Relaxed structures: amorphous Al88La6Y6 oxynitride with 29% N

A learned potential made each cell by melting and quenching, and DFT then relaxed it at 0 K.

A cell of the glass, with its volume free (Al37La2N16O39Y3), relaxed in r2SCAN+rVV10:
97
Lattice="10.3848 0 0 0 10.3848 0 0 0 10.3848" pbc="T T T"
La 8.32 7.666 0.119
O 6.75 1.108 0.246
O 6.111 8.315 0.276
O 6.549 5.647 0.377
N 3.372 2.231 0.54
Al 5.095 6.771 0.459
O 3.908 5.303 0.676
Al 8.05 2.162 0.78
O 0.957 4.85 0.845
Al 6.059 9.995 0.881
N 9.655 1.275 0.954
O 10.245 8.709 1.087
O 2.02 7.481 1.221
Y 1.057 2.657 1.596
Al 7.396 5.102 1.807
Al 3.03 6.174 1.929
O 7.551 3.296 2.046
N 8.819 6.162 2.037
O 7.668 9.573 1.956
Al 9.415 10.135 1.984
O 4.421 7.333 2.076
O 4.823 10.343 2.122
Al 3.98 1.588 2.212
Al 0.092 5.512 2.275
Al 1.067 8.455 2.497
O 2.52 9.523 2.849
Al 4.165 8.834 3.075
O 0.139 3.977 3.187
N 2.382 1.971 3.256
O 0.755 6.844 3.275
N 4.93 2.69 3.353
Al 6.526 3.525 3.438
N 6.621 5.359 3.491
N 0.06 9.848 3.478
N 2.967 5.34 3.556
Al 7.171 9.317 3.707
Al 1.682 0.363 3.863
Al 3.282 3.569 3.858
Al 8.254 6.346 3.88
O 5.655 8.541 4.036
O 7.403 0.532 4.311
O 8.39 8.109 4.262
Y 4.864 6.372 4.649
O 3.224 7.911 4.61
Al 1.827 6.505 4.715
Al 10.22 4.051 4.928
Al 9.881 8.92 5.043
Al 5.173 2.409 5.158
O 6.881 3.029 5.204
N 8.914 5.311 5.297
O 9.608 2.441 5.505
Al 8.156 1.378 5.585
O 4.062 3.781 5.564
N 1.888 0.152 5.703
O 1.148 5.054 5.68
N 0.845 7.834 5.756
Al 7.417 4.613 6.033
Al 2.38 8.798 5.98
O 4.746 1.174 6.242
O 9.501 10.362 6.155
O 6.337 6.03 6.307
Al 0.411 1.345 6.41
N 1.809 2.674 6.445
Al 3.026 1.285 6.527
Al 2.628 4.375 6.623
O 3.239 6.073 6.61
O 8.579 8.083 6.869
Y 10.1 6.467 7.063
O 7.535 0.957 7.207
Al 7.077 7.263 7.309
O 3.418 8.649 7.456
Al 8.316 9.744 7.514
O 7.66 3.805 7.599
O 6.386 8.81 7.825
Al 2.963 6.978 8.096
O 3.112 1.457 8.314
Al 1.699 2.651 8.274
N 0.002 1.843 8.373
La 5.803 1.66 8.497
Al 9.181 3.273 8.456
O 10.186 4.695 8.51
O 7.709 6.249 8.601
Al 4.826 8.764 8.629
N 2.511 4.237 8.727
N 1.29 7.013 8.936
O 5.393 3.848 9.149
O 9.029 9.685 9.123
Al 6.973 4.688 9.185
O 4.368 7.14 9.213
Al 1.163 5.256 9.502
Al 10.273 0.475 9.676
O 4.645 10.166 9.695
Al 3.078 0.66 9.905
O 8.153 3.433 9.924
Al 3.824 3.869 10.023
N 1.559 10.12 9.956
Al 1.312 8.354 10.227

A cell of the glass, with its volume free (Al37La3N16O39Y2), relaxed in r2SCAN+rVV10:
97
Lattice="10.52 0 0 0 10.52 0 0 0 10.52" pbc="T T T"
O 1.413 6.611 0.199
N 0.663 3.769 0.496
O 5.635 10.481 0.66
N 3.22 1.618 0.79
Al 5.127 1.686 0.771
O 4.513 8.112 0.827
La 0.122 8.377 0.793
Y 6.22 6.669 0.855
Al 2.071 5.18 1.015
Al 7.26 9.714 0.996
O 8.585 2.334 1.142
Al 7.075 3.317 1.145
O 7.524 4.944 1.351
O 7.938 8.162 1.51
Al 10.1 3.066 1.776
N 5.788 2.593 2.299
Al 2.181 1.253 2.381
O 0.467 1.693 2.469
N 3.198 4.992 2.465
O 7.19 10.243 2.688
O 2.214 10.045 2.813
La 4.54 9.598 2.949
O 9.441 4.135 2.961
Al 8.036 5.387 3.037
O 6.459 6.342 3.035
Al 4.235 3.589 3.127
Al 8.398 8.502 3.274
N 9.961 9.483 3.301
O 9.114 6.785 3.414
O 1.278 7.289 3.38
Al 6.871 1.339 3.472
O 3.234 2.06 3.534
Al 2.93 6.447 3.58
Al 9.976 0.768 3.689
Al 1.162 9.05 3.918
N 4.213 7.723 4.036
N 8.491 1.769 4.232
O 5.536 0.781 4.515
Al 10.495 6.61 4.514
Al 5.875 7.107 4.479
O 7.623 4.513 4.622
Al 9.162 3.571 4.667
O 7.332 8.185 4.78
Al 4.205 1.791 5.024
O 0.487 0.953 5.11
N 4.65 3.621 5.066
O 10.477 4.988 5.097
O 2.53 5.896 5.193
Al 6.211 4.45 5.641
N 1.735 8.944 5.672
O 5.642 6.083 5.875
Al 3.371 4.651 5.998
O 9.947 7.585 6.019
Al 1.639 0.158 6.124
Al 8.175 7.872 6.32
O 9.627 3.125 6.359
Y 3.493 7.606 6.404
N 3.361 0.939 6.453
O 2.09 3.505 6.49
La 8.69 1.047 6.572
Al 0.456 4.229 6.589
O 5.077 8.854 6.984
Al 0.595 8.463 7.208
O 6.745 3.827 7.293
O 8.095 9.328 7.298
Al 4.763 10.476 7.32
O 8.005 6.462 7.423
O 6.182 1.01 7.506
Al 2.889 2.345 7.529
O 0.434 10.314 7.541
O 3.536 5.571 7.561
O 1.872 7.563 8.066
O 4.364 3.093 8.207
N 0.415 5.079 8.226
Al 6.018 2.516 8.31
Al 7.202 5.189 8.336
Al 9.525 6.281 8.482
N 1.916 1.835 8.918
Al 4.316 4.768 8.892
Al 0.37 0.841 8.987
N 9.523 2.053 8.957
Al 1.883 6.013 8.965
Al 8.194 8.926 8.995
N 9.741 7.963 9.095
O 4 10.196 9.071
O 8.626 4.911 9.342
Al 10.095 3.818 9.408
O 5.833 5.482 9.381
O 6.64 8.491 9.785
Al 2.675 0.472 9.935
N 2.954 4.664 9.998
Al 8.222 1.591 10.096
N 6.477 2.413 10.088
Al 5.034 9.166 10.067
O 8.34 10.337 10.23
Al 2.225 3.001 10.308
O 1.087 10.286 10.275

A cell of the glass, with its volume free (Al37La2N16O39Y3), relaxed in r2SCAN+rVV10:
97
Lattice="10.5159 0 0 0 10.5159 0 0 0 10.5159" pbc="T T T"
Al 0.957 7.662 0.041
La 3.967 9.881 0.023
O 2.822 1.979 0.126
Al 8.905 3.832 0.262
O 7.452 7.008 0.326
O 4.543 7.183 0.288
O 1.624 9.306 0.449
N 7.072 4.132 0.579
Al 5.897 2.761 0.769
Al 8.392 1.006 1.184
O 6.51 1.146 1.188
N 8.188 9.682 1.299
O 2.541 4.798 1.384
Al 7.574 5.659 1.493
Al 2.861 3.048 1.584
N 9.338 4.759 1.811
N 0.96 7.244 1.849
O 4.689 3.272 2.016
Al 4.822 7.299 2.086
N 4.906 9.138 2.237
Al 1.286 9.157 2.212
Al 6.407 10.175 2.425
N 9.243 1.674 2.592
Al 2.189 6.026 2.639
Al 10.208 6.124 2.609
O 1.719 2.55 2.709
N 6.193 6.089 2.704
Al 8.761 8.818 2.776
Al 9.043 3.407 3.11
O 8.783 7.052 3.056
Al 5.756 4.316 3.155
O 3.59 6.774 3.215
N 2.381 10.151 3.285
O 10.287 9.481 3.361
O 7.301 3.554 3.492
Al 4.13 9.877 3.839
Al 1.905 1.351 3.884
O 0.87 5.713 3.948
Al 7.15 7.132 3.902
N 7.303 9 3.868
N 5.601 0.648 4.018
Al 9.641 0.663 4.004
Al 4.785 2.068 4.821
O 5.216 3.833 4.803
N 9.575 3.718 4.891
O 3.06 2.182 4.983
N 0.566 0.944 5.105
Al 6.913 10.306 5.072
O 8.294 0.884 5.207
Y 1.42 9.324 5.336
Al 0.274 5.009 5.487
O 6.985 6.56 5.526
Y 7.63 2.97 5.664
N 3.679 9.749 5.729
Al 0.024 2.456 5.876
O 1.257 3.679 6.269
O 2.377 7.294 6.377
O 4.947 1.828 6.578
Al 2.821 2.934 6.612
Y 5.219 5.294 6.568
O 6.797 9.536 6.689
Al 6.792 7.776 6.778
Al 3.678 8.339 6.905
O 5.107 7.423 7.145
N 10.405 5.829 7.189
Al 3.873 0.321 7.31
O 0.42 8.783 7.29
O 9.658 2.593 7.432
O 3.583 4.278 7.417
O 6.607 3.809 7.469
Al 1.139 7.133 7.592
O 2.618 1.575 7.758
O 7.397 1.437 8.012
Al 5.782 2.198 8.105
O 7.667 7.242 8.148
Al 10.328 4.164 8.159
O 3.312 9.353 8.312
Al 6.816 10.244 8.356
O 5.178 0.516 8.61
Al 9.155 6.47 8.582
Al 9.09 1.395 8.692
Al 10.304 9.495 8.749
O 8.598 10.082 8.909
O 0.314 0.69 9.003
O 5.638 5.666 8.958
O 1.125 3.559 9.162
Al 6.869 4.408 9.22
N 8.853 4.731 9.171
O 1.827 6.829 9.232
Al 1.67 1.88 9.272
O 5.383 3.03 9.593
O 6.399 8.958 9.582
La 3.332 5.056 9.661
Al 6.016 7.197 9.748
N 9.862 7.909 9.693
O 8.913 2.075 10.335
Al 8.168 8.633 10.301

A cell of the glass, with its volume free (Al37La3N16O39Y2), relaxed in r2SCAN+rVV10:
97
Lattice="10.5221 0 0 0 10.5221 0 0 0 10.5221" pbc="T T T"
Al 1.302 4.207 0.071
Al 6.097 5.596 0.122
O 9.605 7.602 0.223
N 5.237 8.971 0.196
Al 6.257 0.003 0.381
Al 9.397 5.957 0.737
O 7.72 5.618 0.763
N 2.028 8.911 0.776
Al 9.172 0.599 0.852
N 0.429 0.947 0.867
O 4.023 0.651 0.96
Al 8.496 8.642 1.049
O 8.205 2.101 1.24
Al 3.593 5.266 1.492
O 5.158 6.302 1.528
N 0.984 3.821 1.783
Al 5.4 8.14 1.842
O 4.033 3.619 1.949
O 6.529 0.268 2.127
Al 0.928 9.969 2.073
Al 2.534 7.942 2.233
O 7.22 8.071 2.246
O 9.476 9.726 2.156
Al 0.906 2.148 2.378
O 9.85 5.995 2.419
Al 3.711 0.299 2.63
Al 7.179 1.802 2.696
N 2.543 6.168 2.668
Al 0.852 5.231 2.899
N 4.061 8.888 2.976
N 1.949 0.767 3.124
O 6.506 3.346 3.144
La 7.63 5.575 3.441
O 1.428 8.705 3.411
Al 4.768 3.186 3.47
O 4.625 1.37 3.779
Y 7.867 9.48 3.924
O 8.084 1.105 3.994
O 0.076 2.484 4.125
Al 2.998 5.644 4.411
Al 2.903 8.775 4.499
O 1.38 4.925 4.602
O 9.099 4.713 4.72
N 4.179 4.262 4.878
Al 1.626 0.787 4.999
Al 9.414 1.496 4.989
O 6.005 9.639 5.22
Al 4.752 0.354 5.282
O 2.841 7.2 5.305
O 7.924 7.758 5.417
N 10.458 0.139 5.546
Al 0.679 3.6 5.458
N 3.078 10.156 5.73
O 2.03 2.41 5.843
O 5.485 6.656 5.796
O 0.039 7.037 6.052
Al 6.306 8.134 6.202
O 8.671 2.422 6.296
Al 3.621 3.048 6.291
O 6.814 4.17 6.302
Al 8.579 4.279 6.294
Al 5.287 5.01 6.262
O 4.812 1.687 6.408
Al 1.625 7.183 6.563
Al 9.025 7.236 6.738
O 10.435 3.934 7.027
Al 10.478 9.818 7.124
O 1.413 8.83 7.432
Y 6.488 2.353 7.56
O 8.691 5.68 7.568
Al 2.904 9.85 7.644
O 7.869 0.581 7.726
N 4.322 4.077 7.665
O 9.291 8.686 7.818
Al 9.197 1.738 7.901
O 2.283 6.236 7.855
N 6.511 8.546 7.935
O 10.507 0.652 8.371
Al 9.657 4.494 8.536
Al 7.858 9.554 8.552
Al 3.638 5.45 8.696
O 3.607 8.569 8.695
N 8.543 3.087 8.962
N 2.773 0.466 9.082
Al 5.259 8.078 9.091
O 5.196 6.308 9.273
O 1.464 2.886 9.499
Al 1.158 1.173 9.642
La 1.21 7.54 9.598
O 6.178 1.474 9.83
O 10.426 5.226 9.965
La 3.939 2.588 10.138
Al 7.374 2.803 10.338
N 2.855 5.191 10.343
O 6.005 3.898 10.354
Al 3.469 9.781 10.369
N 8.037 9.976 10.388

A cell of the glass, with its volume free (Al39La3N17O42Y3), relaxed in r2SCAN+rVV10:
104
Lattice="10.7567 0 0 0 10.7567 0 0 0 10.7567" pbc="T T T"
O 8.354 9.044 0.302
O 4.663 9.844 0.318
N 5.879 4.613 0.518
O 0.169 7.783 0.509
Al 7.819 7.372 0.551
Al 10.484 6.098 0.839
O 0.55 2.596 1.006
N 8.156 3.242 1.03
O 3.332 3.025 1.09
Al 5.116 6.16 1.062
O 6.126 7.584 1.216
O 2.835 0.38 1.491
Al 2.587 6.463 1.45
N 8.724 6.027 1.595
Al 1.804 3.637 1.658
Al 5.424 9.167 1.7
Al 8.429 9.992 1.747
Al 9.678 2.518 1.76
Al 6.487 3.478 1.792
N 1.139 5.394 1.805
La 0.721 9.783 1.833
O 9.266 0.787 1.942
O 2.373 8.079 2.041
O 6.762 10.18 2.141
O 5.566 2.037 2.169
Al 3.868 1.56 2.283
O 4.078 6.027 2.479
O 9.455 9.03 2.779
Al 8.499 4.949 3.133
N 9.951 3.692 3.349
O 4.56 9.05 3.265
O 2.11 3.719 3.436
O 6.933 4.047 3.533
Al 0.721 4.82 3.505
Al 2.901 8.481 3.649
La 7.128 1.018 3.788
N 3.629 1.392 4.173
Al 4.433 6.023 4.198
N 1.658 9.666 4.233
Y 8.825 8.218 4.595
O 8.652 5.936 4.733
O 2.994 6.967 4.693
N 5.862 7.01 4.693
Al 5.595 8.834 4.701
O 7.219 9.573 4.677
Al 2.089 0.588 4.811
O 9.24 1.108 4.792
O 4.351 4.34 4.834
Al 10.2 2.558 4.852
Al 2.942 3.025 4.891
O 0.626 5.726 5.041
Al 6.028 3.817 5.242
N 1.161 2.165 5.372
O 6.05 2.093 5.535
Al 4.619 1.069 5.822
Al 9.888 5.239 5.854
Al 7.021 6.397 5.9
O 10.12 9.361 5.873
Al 1.101 9.311 5.976
O 9.364 3.522 6.089
Al 2.028 6.386 6.114
N 5.032 9.978 6.092
Al 9.341 0.148 6.232
O 3.54 2.382 6.622
O 2.013 10.749 6.648
N 6.782 4.748 6.66
O 1.801 7.979 6.837
N 7.666 7.746 6.936
Al 6.69 9.41 7.039
O 7.88 10.693 7.123
Al 1.106 1.563 7.178
N 2.262 5.109 7.387
O 10.338 0.794 7.485
Al 8.348 4.117 7.472
N 9.683 5.51 7.625
Al 2.931 3.471 7.906
Y 3.702 9.152 7.872
O 4.316 6.994 8.177
Al 8.824 7.075 8.278
N 1.267 2.861 8.631
O 5.969 9.436 8.647
Al 0.431 4.872 8.66
Y 5.934 5.574 8.716
O 10.078 8.297 8.698
Al 2.971 6.133 8.92
O 4.252 3.9 8.997
O 3.858 0.385 9.136
O 7.801 3.701 9.098
La 8.972 10.337 9.177
O 1.263 6.347 9.334
Al 0.79 8.007 9.628
N 7.783 6.442 9.725
O 2.326 8.89 9.698
Al 5.487 10.698 9.746
O 6.864 0.972 9.997
O 9.536 1.702 9.956
Al 0.525 1.892 10.065
Al 7.92 2.311 10.204
O 1.068 0.243 10.34
O 10.165 4.879 10.276
Al 2.874 10.49 10.506
Al 4.195 4.095 10.73
Al 8.354 4.86 10.662
N 3.568 5.916 10.718

A cell of the glass, with its volume free (Al37La2N16O39Y3), relaxed in r2SCAN+rVV10:
97
Lattice="10.3914 0 0 0 10.3914 0 0 0 10.3914" pbc="T T T"
Al 1.44 2.108 0.019
Al 4.195 4.276 0.072
Al 1.812 6.442 0.056
O 3.107 2.861 0.179
O 2.274 8.163 0.228
Al 5.828 9.946 0.24
N 2.148 0.427 0.64
N 7.382 0.703 0.565
O 5.688 3.165 0.65
O 8.271 4.202 0.671
O 0.571 3.482 0.872
Al 3.911 1.389 0.955
Al 8.514 5.866 1.265
N 9.552 7.41 1.376
Al 3.032 9.286 1.471
Al 6.165 4.542 1.666
O 4.392 5.011 1.667
O 1.607 5.995 1.728
N 6.774 6.291 1.682
N 4.716 10.004 1.723
Al 8.221 1.188 2.269
Al 0.025 3.634 2.519
O 9.456 10.315 2.476
O 4.139 2.23 2.649
Al 8.99 8.664 2.603
Al 0.316 6.664 2.731
O 9.579 5.191 2.845
O 2.771 8.311 2.903
O 7.19 8.799 2.918
O 9.326 2.405 3.045
Y 3.337 6.036 3.091
Al 5.889 10.061 3.162
O 6.5 3.939 3.291
Al 6.557 7.184 3.276
N 6.939 1.083 3.562
Al 5.717 2.385 3.592
O 1.393 3.472 3.654
O 10.374 8.16 3.711
Al 3.032 2.666 3.924
N 4.958 7.225 4.247
Al 3.717 8.619 4.341
O 1.25 6.191 4.399
La 0.26 0.45 4.469
O 7.842 6.797 4.474
O 4.707 10.023 4.552
O 2.476 1.193 4.706
Y 8.061 4.586 4.743
O 3.373 4.356 4.754
Al 1.586 4.604 5.077
N 5.023 2.329 5.306
Al 0.744 7.739 5.37
O 2.353 8.709 5.515
Al 4.001 0.848 5.719
Al 5.566 6.769 5.936
Al 4.77 3.989 5.966
Al 8.399 7.516 6.036
N 9.715 8.798 6.08
N 6.202 5.069 6.165
O 8.661 3.142 6.252
La 7.16 1.351 6.477
N 1.052 4.075 6.688
O 6.798 7.921 6.684
O 10.165 1.065 6.782
O 9.087 6.02 6.76
O 1.309 6.948 6.981
O 4.963 10.13 7.15
O 3.211 1.575 7.21
Al 2.663 8.091 7.194
Al 10.163 2.817 7.327
N 4.296 7.275 7.295
O 3.809 4.216 7.457
Al 9.678 9.873 7.533
Al 2.424 3.122 7.607
Al 0.223 5.596 7.685
Al 5.624 8.577 7.876
O 8.081 0.026 8.147
Y 7.424 4.787 8.153
Al 4.215 5.749 8.343
O 2.523 9.508 8.318
Al 3.836 0.417 8.376
O 6.988 2.651 8.458
O 9.602 4.095 8.573
O 1.238 2.459 8.682
N 10.081 9.31 9.342
O 0.403 6.399 9.363
N 5.579 5.35 9.462
O 2.964 5.455 9.604
N 5.931 8.458 9.645
N 4.867 0.913 9.748
O 8.12 6.576 9.678
Al 8.762 0.273 9.811
Al 1.478 9.556 9.802
Al 6.354 1.987 9.938
Al 9.567 7.596 9.921
O 9.787 1.656 10.109
Al 9.533 3.387 10.188
Al 6.386 6.823 10.254
